Relaxed structures: P63/mmc Mg(0001) on Pnma MgB4(001)

8 cells of Mg(0001) on 3 of MgB4(001), with [1-100] along [100]; the film is strained by +4.5% and +0.5% in the plane and −1.2% along its normal. The learned potential PET-MAD placed the film on the substrate, for up to three pairs of terminations. DFT then relaxed up to 6 Å on each side of the interface, with the rest of the substrate held and the rest of the film rigid, and the same atoms of each slab alone.

The interface (B144Mg76), relaxed in r2SCAN+rVV10:
220
Lattice="0 5.4674 0 -13.1316 0 0 0 0 48" pbc="T T F"
B -10.646 3.407 7.462
B -9.058 3.407 7.455
B -6.269 3.407 7.462
B -4.681 3.407 7.455
B -1.892 3.407 7.462
B -0.304 3.407 7.455
Mg -9.844 0.262 7.743
Mg -5.467 0.262 7.743
Mg -1.089 0.262 7.743
B -12.041 4.269 7.919
B -7.664 4.269 7.919
B -3.287 4.269 7.919
B -12.042 2.529 7.993
B -7.665 2.529 7.993
B -3.288 2.529 7.993
B -12.042 1.495 9.351
B -7.664 1.495 9.351
B -3.287 1.495 9.351
B -12.041 5.174 9.412
B -7.663 5.174 9.412
B -3.286 5.174 9.412
Mg -9.836 2.933 9.596
Mg -5.459 2.933 9.596
Mg -1.082 2.933 9.596
B -10.69 0.696 10.042
B -9.014 0.695 10.043
B -6.313 0.696 10.042
B -4.636 0.695 10.043
B -1.935 0.696 10.042
B -0.259 0.695 10.043
B -12.875 4.727 10.984
B -11.201 4.728 10.984
B -8.498 4.727 10.984
B -6.824 4.728 10.984
B -4.121 4.727 10.984
B -2.446 4.728 10.984
Mg -12.031 2.452 11.533
Mg -7.654 2.452 11.533
Mg -3.276 2.452 11.533
B -9.85 0.293 11.618
B -5.473 0.293 11.618
B -1.096 0.293 11.618
B -9.849 3.953 11.676
B -5.472 3.953 11.676
B -1.095 3.953 11.676
B -9.849 1.206 13.104
B -5.471 1.206 13.104
B -1.094 1.206 13.104
B -9.849 3.02 13.138
B -5.471 3.02 13.138
B -1.094 3.02 13.138
Mg -12.037 5.224 13.205
Mg -7.66 5.224 13.205
Mg -3.283 5.224 13.205
B -12.877 2.004 13.767
B -11.197 2.004 13.767
B -8.5 2.004 13.767
B -6.82 2.004 13.767
B -4.123 2.004 13.767
B -2.443 2.004 13.767
B -10.689 3.464 14.694
B -9.009 3.464 14.694
B -6.311 3.464 14.694
B -4.632 3.464 14.694
B -1.934 3.464 14.694
B -0.254 3.464 14.694
Mg -9.849 0.244 15.256
Mg -5.471 0.244 15.256
Mg -1.094 0.244 15.256
B -12.037 2.448 15.323
B -7.66 2.448 15.323
B -3.283 2.448 15.323
B -12.037 4.261 15.357
B -7.66 4.261 15.357
B -3.283 4.261 15.357
B -12.037 1.527 16.801
B -7.66 1.527 16.801
B -3.283 1.527 16.801
B -12.037 5.181 16.835
B -7.66 5.181 16.835
B -3.283 5.181 16.835
Mg -9.849 2.977 16.901
Mg -5.471 2.977 16.901
Mg -1.094 2.977 16.901
B -10.689 0.73 17.463
B -9.009 0.73 17.463
B -6.311 0.73 17.463
B -4.632 0.73 17.463
B -1.934 0.73 17.463
B -0.254 0.73 17.463
B -12.877 4.737 18.391
B -11.197 4.737 18.391
B -8.5 4.737 18.391
B -6.82 4.737 18.391
B -4.123 4.737 18.391
B -2.443 4.737 18.391
B -9.849 0.286 19.019
B -5.471 0.286 19.019
B -1.094 0.286 19.019
Mg -12.037 2.49 18.953
Mg -7.66 2.49 18.953
Mg -3.283 2.49 18.953
B -9.849 3.94 19.054
B -5.471 3.94 19.054
B -1.094 3.94 19.054
B -9.849 1.206 20.497
B -5.471 1.206 20.497
B -1.094 1.206 20.497
B -9.849 3.02 20.532
B -5.471 3.02 20.532
B -1.094 3.02 20.532
Mg -12.037 5.224 20.598
Mg -7.66 5.224 20.598
Mg -3.283 5.224 20.598
B -12.877 2.004 21.16
B -11.197 2.004 21.16
B -8.5 2.004 21.16
B -6.82 2.004 21.16
B -4.123 2.004 21.16
B -2.443 2.004 21.16
B -10.689 3.464 22.087
B -9.009 3.464 22.087
B -6.311 3.464 22.087
B -4.632 3.464 22.087
B -1.934 3.464 22.087
B -0.254 3.464 22.087
Mg -9.849 0.244 22.65
Mg -5.471 0.244 22.65
Mg -1.094 0.244 22.65
B -12.037 2.448 22.716
B -7.66 2.448 22.716
B -3.283 2.448 22.716
B -12.037 4.261 22.75
B -7.66 4.261 22.75
B -3.283 4.261 22.75
B -12.035 1.526 24.193
B -7.661 1.526 24.193
B -3.282 1.528 24.193
B -12.037 5.183 24.227
B -7.659 5.183 24.227
B -3.282 5.177 24.229
Mg -9.847 2.962 24.29
Mg -5.473 2.988 24.309
Mg -1.09 2.988 24.31
B -10.69 0.727 24.872
B -9.006 0.727 24.873
B -6.312 0.729 24.857
B -4.629 0.728 24.857
B -1.935 0.728 24.856
B -0.252 0.729 24.857
B -12.877 4.745 25.784
B -11.195 4.74 25.777
B -8.501 4.74 25.777
B -6.818 4.745 25.784
B -4.123 4.753 25.796
B -2.441 4.753 25.796
Mg -12.037 2.527 26.328
Mg -7.656 2.526 26.328
Mg -3.282 2.547 26.323
B -5.471 0.29 26.413
B -1.093 0.291 26.413
B -9.848 3.912 26.418
B -9.848 0.245 26.452
B -5.475 3.955 26.493
B -1.089 3.956 26.494
B -5.465 1.201 27.895
B -1.098 1.202 27.895
B -9.847 2.939 27.854
B -9.848 1.146 27.975
B -5.479 3.005 27.981
B -1.085 3.006 27.982
Mg -12.052 5.229 27.976
Mg -7.643 5.228 27.977
Mg -3.279 5.306 27.974
B -12.852 2.029 28.483
B -6.842 2.028 28.483
B -11.217 2.097 28.454
B -8.478 2.096 28.453
B -4.095 2.062 28.451
B -2.468 2.062 28.451
Mg -9.844 3.657 30.112
Mg -5.079 0.765 30.275
Mg -1.477 0.766 30.274
Mg -3.278 3.445 30.303
Mg -13.088 3.544 30.294
Mg -6.598 3.544 30.294
Mg -11.439 0.911 30.504
Mg -8.246 0.912 30.505
Mg -11.477 4.433 32.839
Mg -8.208 4.433 32.839
Mg -4.912 4.419 32.836
Mg -1.642 4.419 32.836
Mg -6.5 1.714 32.899
Mg -3.276 1.667 32.865
Mg -0.053 1.714 32.899
Mg -9.843 1.763 32.903
Mg -11.484 0.846 35.392
Mg -8.201 0.846 35.392
Mg -4.918 0.846 35.392
Mg -1.635 0.846 35.392
Mg -13.125 3.58 35.392
Mg -9.842 3.58 35.392
Mg -6.56 3.58 35.392
Mg -3.277 3.58 35.392
Mg -13.124 1.705 37.958
Mg -9.841 1.705 37.958
Mg -6.558 1.705 37.958
Mg -3.276 1.705 37.958
Mg -11.483 4.439 37.958
Mg -8.2 4.439 37.958
Mg -4.917 4.439 37.958
Mg -1.634 4.439 37.958
Mg -11.484 0.846 40.538
Mg -8.201 0.846 40.538
Mg -4.918 0.846 40.538
Mg -1.635 0.846 40.538
Mg -13.125 3.58 40.538
Mg -9.842 3.58 40.538
Mg -6.56 3.58 40.538
Mg -3.277 3.58 40.538

The strained slab of P63/mmc Mg(0001) alone (Mg40), relaxed in r2SCAN+rVV10:
40
Lattice="0 5.4674 0 -13.1316 0 0 0 0 24" pbc="T T F"
Mg -11.483 0.851 6.86
Mg -8.201 0.854 6.862
Mg -4.915 0.852 6.859
Mg -1.633 0.85 6.855
Mg -13.123 3.583 6.856
Mg -9.843 3.586 6.86
Mg -6.559 3.587 6.861
Mg -3.275 3.585 6.858
Mg -13.123 1.705 9.436
Mg -9.842 1.702 9.438
Mg -6.555 1.698 9.438
Mg -3.27 1.703 9.439
Mg -11.481 4.436 9.439
Mg -8.199 4.433 9.438
Mg -4.913 4.434 9.438
Mg -1.63 4.44 9.437
Mg -11.481 0.851 11.998
Mg -8.198 0.851 11.998
Mg -4.915 0.851 11.998
Mg -1.632 0.851 11.998
Mg -13.122 3.585 11.998
Mg -9.839 3.585 11.998
Mg -6.557 3.585 11.998
Mg -3.274 3.585 11.998
Mg -13.121 1.71 14.564
Mg -9.838 1.71 14.564
Mg -6.555 1.71 14.564
Mg -3.272 1.71 14.564
Mg -11.48 4.444 14.564
Mg -8.197 4.444 14.564
Mg -4.914 4.444 14.564
Mg -1.631 4.444 14.564
Mg -11.481 0.851 17.145
Mg -8.198 0.851 17.145
Mg -4.915 0.851 17.145
Mg -1.632 0.851 17.145
Mg -13.122 3.585 17.145
Mg -9.839 3.585 17.145
Mg -6.557 3.585 17.145
Mg -3.274 3.585 17.145

The interface (B144Mg76), relaxed in r2SCAN+rVV10:
220
Lattice="0 5.4674 0 -13.1316 0 0 0 0 46.08" pbc="T T F"
Mg -12.049 5.264 6.517
Mg -7.672 5.264 6.517
Mg -3.294 5.264 6.517
B -9.852 1.112 6.596
B -5.475 1.112 6.596
B -1.098 1.112 6.596
B -9.851 2.818 6.807
B -5.474 2.818 6.807
B -1.097 2.818 6.807
B -12.859 1.961 7.176
B -11.223 1.961 7.174
B -8.482 1.961 7.176
B -6.846 1.961 7.174
B -4.105 1.961 7.176
B -2.468 1.961 7.174
B -10.703 3.457 8.127
B -9.001 3.457 8.127
B -6.325 3.457 8.127
B -4.624 3.457 8.127
B -1.948 3.457 8.127
B -0.247 3.457 8.127
Mg -9.85 0.227 8.698
Mg -5.473 0.227 8.698
Mg -1.095 0.227 8.698
B -12.041 2.44 8.787
B -7.664 2.44 8.787
B -3.286 2.44 8.787
B -12.041 4.262 8.784
B -7.663 4.262 8.784
B -3.286 4.262 8.784
B -12.041 1.515 10.238
B -7.663 1.515 10.238
B -3.286 1.515 10.238
B -12.039 5.162 10.276
B -7.662 5.162 10.276
B -3.285 5.162 10.276
Mg -9.846 2.982 10.354
Mg -5.468 2.982 10.354
Mg -1.091 2.982 10.354
B -10.689 0.724 10.907
B -9.013 0.723 10.907
B -6.312 0.724 10.907
B -4.636 0.723 10.907
B -1.935 0.724 10.907
B -0.259 0.723 10.907
B -12.877 4.737 11.838
B -11.197 4.737 11.838
B -8.5 4.737 11.838
B -6.82 4.737 11.838
B -4.123 4.737 11.838
B -2.443 4.737 11.838
Mg -12.037 2.49 12.401
Mg -7.66 2.49 12.401
Mg -3.283 2.49 12.401
B -9.849 0.286 12.467
B -5.471 0.286 12.467
B -1.094 0.286 12.467
B -9.849 3.94 12.501
B -5.471 3.94 12.501
B -1.094 3.94 12.501
B -9.849 1.206 13.945
B -5.471 1.206 13.945
B -1.094 1.206 13.945
B -9.849 3.02 13.979
B -5.471 3.02 13.979
B -1.094 3.02 13.979
Mg -12.037 5.224 14.045
Mg -7.66 5.224 14.045
Mg -3.283 5.224 14.045
B -12.877 2.004 14.608
B -11.197 2.004 14.608
B -8.5 2.004 14.608
B -6.82 2.004 14.608
B -4.123 2.004 14.608
B -2.443 2.004 14.608
B -10.689 3.464 15.535
B -9.009 3.464 15.535
B -6.311 3.464 15.535
B -4.632 3.464 15.535
B -1.934 3.464 15.535
B -0.254 3.464 15.535
Mg -9.849 0.244 16.097
Mg -5.471 0.244 16.097
Mg -1.094 0.244 16.097
B -12.037 2.448 16.163
B -7.66 2.448 16.163
B -3.283 2.448 16.163
B -12.037 4.261 16.198
B -7.66 4.261 16.198
B -3.283 4.261 16.198
B -12.037 1.527 17.642
B -7.66 1.527 17.642
B -3.283 1.527 17.642
Mg -9.849 2.977 17.742
Mg -5.471 2.977 17.742
Mg -1.094 2.977 17.742
B -12.037 5.181 17.676
B -7.66 5.181 17.676
B -3.283 5.181 17.676
B -10.689 0.73 18.304
B -9.009 0.73 18.304
B -6.311 0.73 18.304
B -4.632 0.73 18.304
B -1.934 0.73 18.304
B -0.254 0.73 18.304
B -12.877 4.737 19.232
B -11.197 4.737 19.232
B -8.5 4.737 19.232
B -6.82 4.737 19.232
B -4.123 4.737 19.232
B -2.443 4.737 19.232
Mg -12.037 2.49 19.794
Mg -7.66 2.49 19.794
Mg -3.283 2.49 19.794
B -9.849 0.286 19.86
B -5.471 0.286 19.86
B -1.094 0.286 19.86
B -9.849 3.94 19.894
B -5.471 3.94 19.894
B -1.094 3.94 19.894
B -9.849 1.206 21.338
B -5.471 1.206 21.338
B -1.094 1.206 21.338
B -9.849 3.02 21.372
B -5.471 3.02 21.372
B -1.094 3.02 21.372
Mg -12.037 5.224 21.439
Mg -7.66 5.224 21.439
Mg -3.283 5.224 21.439
B -12.877 2.004 22.001
B -11.197 2.004 22.001
B -8.5 2.004 22.001
B -6.82 2.004 22.001
B -4.123 2.004 22.001
B -2.443 2.004 22.001
B -10.688 3.455 22.946
B -9.011 3.458 22.936
B -6.312 3.464 22.915
B -4.631 3.464 22.915
B -1.932 3.458 22.936
B -0.254 3.455 22.946
Mg -9.865 0.242 23.51
Mg -5.472 0.237 23.477
Mg -1.079 0.242 23.51
B -7.659 2.448 23.546
B -3.283 2.448 23.546
B -12.037 2.433 23.576
B -12.037 4.254 23.623
B -7.657 4.258 23.581
B -3.285 4.258 23.581
B -7.66 1.525 25.007
B -3.28 1.525 25.006
B -12.036 1.528 25.084
Mg -5.468 2.997 25.107
B -12.036 5.178 25.123
B -7.65 5.183 25.051
B -3.291 5.183 25.05
Mg -9.887 2.974 25.182
Mg -1.048 2.975 25.182
B -10.683 0.716 25.749
B -8.997 0.722 25.702
B -6.307 0.734 25.669
B -4.634 0.734 25.669
B -1.944 0.723 25.701
B -0.257 0.716 25.749
B -8.46 4.75 26.638
B -2.48 4.75 26.637
B -6.808 4.756 26.611
B -4.132 4.756 26.611
B -12.877 4.752 26.739
B -11.195 4.752 26.739
Mg -7.562 2.475 27.11
Mg -3.375 2.475 27.11
B -5.47 0.306 27.235
B -9.772 0.277 27.265
B -1.169 0.277 27.265
Mg -12.033 2.467 27.318
B -9.783 3.942 27.316
B -1.158 3.942 27.316
B -5.47 3.951 27.297
Mg -7.196 5.046 28.974
Mg -3.735 5.048 28.972
Mg -9.345 2.135 29.163
Mg -1.591 2.135 29.163
Mg -5.468 2.205 29.154
Mg -10.53 4.907 29.398
Mg -0.403 4.907 29.395
Mg -12.033 2.132 30.138
Mg -7.083 1.327 31.711
Mg -3.851 1.327 31.71
Mg -8.694 4.028 31.804
Mg -2.238 4.028 31.804
Mg -5.466 4.097 31.778
Mg -12.033 4.279 32.035
Mg -10.164 1.287 32.063
Mg -0.77 1.287 32.063
Mg -12.033 2.21 34.434
Mg -8.75 2.21 34.434
Mg -5.467 2.21 34.434
Mg -2.184 2.21 34.434
Mg -10.391 4.944 34.434
Mg -7.108 4.944 34.434
Mg -3.825 4.944 34.434
Mg -0.542 4.944 34.434
Mg -10.39 1.351 37
Mg -7.107 1.351 37
Mg -3.824 1.351 37
Mg -0.541 1.351 37
Mg -12.031 4.085 37
Mg -8.749 4.085 37
Mg -5.466 4.085 37
Mg -2.183 4.085 37
Mg -12.033 2.211 39.581
Mg -8.75 2.211 39.581
Mg -5.467 2.211 39.581
Mg -2.184 2.211 39.581
Mg -10.391 4.944 39.581
Mg -7.108 4.944 39.581
Mg -3.825 4.944 39.581
Mg -0.542 4.944 39.581
